Relaxed structures: Ag3In with Ni on 2 of 15 Ag sites

The cell and atoms relaxed within their starting symmetry. The learned potential PET-MAD chose the sites of any additives.

The crystal (Ag13In5Ni2), relaxed in r2SCAN:
{"group": "C2/m", "cell": {"a": 16.301, "b": 5.947, "c": 7.356, "beta": 99.44}, "sites": [["Ag", "2b", 0, 0.5, 0], ["Ag", "4i", 0.1121, 0, 0.3736], ["Ag", "4i", 0.2047, 0.5, 0.7657], ["Ag", "8j", 0.0453, 0.2513, 0.6837], ["Ag", "8j", 0.1545, 0.2504, 0.0591], ["In", "2a", 0, 0, 0], ["In", "4i", 0.1153, 0.5, 0.3849], ["In", "4i", 0.2025, 0, 0.7548], ["Ni", "4f", 0.25, 0.25, 0.5]]}
